Relaxed crystal structures

AlCrS3 (Cmc21), relaxed in r2SCAN+rVV10:
{"group": "Cmc2_1", "cell": {"a": 3.596, "b": 18.402, "c": 5.832}, "sites": [["Al", "4a", 0, 0.1182, 0], ["Cr", "4a", 0, 0.3282, 0.0683], ["S", "4a", 0, 0.1111, 0.3778], ["S", "4a", 0, 0.2253, 0.8021], ["S", "4a", 0, 0.4324, 0.3334]]}

ScSiS3 (R-3), relaxed in r2SCAN+rVV10:
{"group": "R-3", "cell": {"a": 6.21, "c": 19.037}, "sites": [["Sc", "6c", 0, 0, 0.3338], ["Si", "6c", 0, 0, 0.0584], ["S", "18f", 0.3361, 0.0008, 0.0845]]}

InGaS3 (P31c), relaxed in r2SCAN+rVV10:
{"group": "P31c", "cell": {"a": 9.902, "c": 18.786}, "sites": [["In", "2a", 0, 0, 0.254], ["In", "6c", 0.1427, 0.4288, 0.2561], ["In", "6c", 0.4298, 0.2877, 0.2556], ["Ga", "2b", "1/3", "2/3", 0.0517], ["Ga", "6c", 0.4777, 0.0957, 0.0513], ["Ga", "6c", 0.7606, 0.9508, 0.0516], ["S", "2b", "1/3", "2/3", 0.5002], ["S", "6c", 0.8104, 0.7608, 0.0024], ["S", "6c", 0.0964, 0.6197, 0.0009], ["S", "2b", "1/3", "2/3", 0.1694], ["S", "6c", 0.4768, 0.0955, 0.169], ["S", "6c", 0.7602, 0.9511, 0.1691], ["S", "2b", "1/3", "2/3", 0.8251], ["S", "6c", 0.8113, 0.7613, 0.3231], ["S", "6c", 0.0961, 0.6196, 0.3251]]}

ScGaS3 (R3m), relaxed in r2SCAN+rVV10:
{"group": "R3m", "cell": {"a": 3.7, "c": 26.736}, "sites": [["Ga", "3a", 0, 0, 0.6983], ["Sc", "3a", 0, 0, 0.5058], ["S", "3a", 0, 0, -0.0036], ["S", "3a", 0, 0, 0.781], ["S", "3a", 0, 0, 0.2201]]}

ScGaS3 (P31c), relaxed in r2SCAN+rVV10:
{"group": "P31c", "cell": {"a": 9.785, "c": 18.518}, "sites": [["Sc", "2a", 0, 0, 0.2538], ["Sc", "6c", 0.1425, 0.4289, 0.2551], ["Sc", "6c", 0.4294, 0.2872, 0.2547], ["Ga", "2b", "1/3", "2/3", 0.0515], ["Ga", "6c", 0.4775, 0.0958, 0.051], ["Ga", "6c", 0.7607, 0.951, 0.0515], ["S", "2b", "1/3", "2/3", 0.4985], ["S", "6c", 0.8106, 0.7612, 0.0009], ["S", "6c", 0.0962, 0.6194, -0.0005], ["S", "2b", "1/3", "2/3", 0.1706], ["S", "6c", 0.4764, 0.0956, 0.1701], ["S", "6c", 0.7605, 0.9513, 0.1705], ["S", "2b", "1/3", "2/3", 0.8237], ["S", "6c", 0.8109, 0.7613, 0.3219], ["S", "6c", 0.0962, 0.6199, 0.3238]]}

GaCrS3 (P31c), relaxed in r2SCAN+rVV10:
{"group": "P31c", "cell": {"a": 9.435, "c": 18.052}, "sites": [["Cr", "2a", 0, 0, 0.2529], ["Cr", "6c", 0.1425, 0.4288, 0.2539], ["Cr", "6c", 0.4291, 0.2868, 0.2533], ["Ga", "2b", "1/3", "2/3", 0.0578], ["Ga", "6c", 0.4776, 0.0958, 0.0571], ["Ga", "6c", 0.7606, 0.9509, 0.0579], ["S", "2b", "1/3", "2/3", 0.4995], ["S", "6c", 0.8107, 0.7612, 0.0021], ["S", "6c", 0.0964, 0.6197, 0.0006], ["S", "2b", "1/3", "2/3", 0.1805], ["S", "6c", 0.4763, 0.0956, 0.1798], ["S", "6c", 0.7607, 0.9512, 0.1804], ["S", "2b", "1/3", "2/3", 0.8208], ["S", "6c", 0.8108, 0.7609, 0.3196], ["S", "6c", 0.0959, 0.6198, 0.321]]}

AlCrS3 (P3m1), relaxed in r2SCAN+rVV10:
{"group": "P3m1", "cell": {"a": 3.557, "c": 8.79}, "sites": [["Al", "1c", "2/3", "1/3", 0.111], ["Cr", "1b", "1/3", "2/3", 0.5156], ["S", "1b", "1/3", "2/3", -0.0002], ["S", "1c", "2/3", "1/3", 0.3613], ["S", "1a", 0, 0, 0.6532]]}

InAlS3 (P31c), relaxed in r2SCAN+rVV10:
{"group": "P31c", "cell": {"a": 9.892, "c": 18.712}, "sites": [["In", "2a", 0, 0, 0.2503], ["In", "6c", 0.1427, 0.4288, 0.2521], ["In", "6c", 0.4297, 0.2876, 0.2519], ["Al", "2b", "1/3", "2/3", 0.0474], ["Al", "6c", 0.4776, 0.0957, 0.0473], ["Al", "6c", 0.7607, 0.9509, 0.0476], ["S", "2b", "1/3", "2/3", 0.4988], ["S", "6c", 0.8104, 0.7608, 0.0011], ["S", "6c", 0.0961, 0.6196, -0.0007], ["S", "2b", "1/3", "2/3", 0.1643], ["S", "6c", 0.4771, 0.0956, 0.1642], ["S", "6c", 0.7603, 0.951, 0.1643], ["S", "2b", "1/3", "2/3", 0.8216], ["S", "6c", 0.8111, 0.7614, 0.3196], ["S", "6c", 0.0962, 0.6196, 0.3215]]}

ScGaS3 (Pnma), relaxed in r2SCAN+rVV10:
{"group": "Pnma", "cell": {"a": 9.967, "b": 3.692, "c": 12.255}, "sites": [["Sc", "4c", 0.1028, 0.25, 0.1154], ["Ga", "4c", 0.2724, 0.25, 0.8012], ["S", "4c", 0.0829, 0.25, 0.9022], ["S", "4c", 0.0941, 0.25, 0.3289], ["S", "4c", 0.2258, 0.25, 0.619]]}
